Relaxed surfaces of ZnCu3Te4 (I-42m)

Miller indices refer to the conventional cell with roughly a = 5.8 Å, c = 11.7 Å. A slab's termination, or an adsorbate's site, needn't be the most stable one. Unless it was free, the lattice is the bulk crystal's, which may come from another functional.

A (110) slab (9 Cu, 12 Te and 3 Zn atoms), relaxed in r2SCAN+rVV10:
24
Lattice="7.1893 0 0 -2.3874 6.7814 0 0 0 26.8404" pbc="T T F"
Te 0.279 6.408 7.529
Te -0.598 2.21 8.978
Te 2.328 5.579 9.312
Cu -0.286 4.747 9.423
Zn 1.534 0.763 9.56
Cu 1.58 3.239 9.908
Cu 5.752 3.192 11.164
Te 3.338 2.162 11.316
Cu 0.809 6.345 11.257
Te -1.696 5.71 11.444
Te -0.495 2.373 13.42
Zn 2.016 3.03 13.42
Te 1.949 5.634 13.42
Cu 4.242 6.662 13.42
Te -1.696 5.71 15.397
Te 3.338 2.162 15.524
Cu 0.809 6.345 15.584
Cu 5.752 3.192 15.676
Cu 1.58 3.239 16.933
Zn 1.534 0.763 17.28
Cu -0.286 4.747 17.417
Te 2.328 5.579 17.529
Te -0.598 2.21 17.862
Te 0.279 6.408 19.312

A (101) slab (18 Cu, 24 Te and 6 Zn atoms), relaxed in r2SCAN+rVV10 with the first 22 atoms held:
48
Lattice="7.1893 0 0 -2.3874 10.7253 0 0 0 30.0214" pbc="T T F"
Cu 3.595 1.609 11.674
Cu -1.194 6.972 11.674
Te 2.394 3.711 12.384
Te 4.795 9.074 12.384
Cu 0 3.219 12.987
Cu 2.401 8.581 12.987
Te 5.962 5.333 13.59
Te 1.174 10.695 13.59
Cu 3.595 4.828 14.301
Cu -1.194 10.191 14.301
Te 0.06 1.627 14.937
Te 2.461 6.99 14.937
Zn 4.788 1.075 15.614
Zn 0 6.438 15.614
Te 3.561 3.279 16.291
Te -1.227 8.642 16.291
Cu 1.194 2.684 16.928
Cu 3.595 8.047 16.928
Te -0.007 4.786 17.638
Te 2.394 10.149 17.638
Cu 4.788 4.294 18.241
Cu 0 9.656 18.241
Te 5.155 1.92 7.22
Te 3.637 10.043 8.011
Te 1.303 4.184 8.222
Cu 2.962 2.399 8.274
Cu 6.108 3.536 8.934
Te 5.047 5.853 9.523
Cu 1.852 9.298 9.542
Te 2.52 0.414 9.735
Zn 2.565 5.216 10.23
Zn 4.787 10.724 10.286
Cu 3.698 7.811 10.412
Te 1.199 7.436 11.04
Te 5.987 2.191 11.091
Te 1.018 1.039 18.768
Te 3.602 6.44 18.938
Cu 5.865 0.436 19.72
Cu 1.253 5.794 19.676
Cu -0.836 4.446 20.124
Te 4.573 2.61 20.194
Cu 3.226 0.044 20.262
Te 0.337 8.135 20.288
Zn 4.95 8.092 20.383
Zn 1.974 2.343 20.933
Te 0.944 4.496 21.843
Te 4.141 10.007 21.917
Te 1.948 0.214 22.543
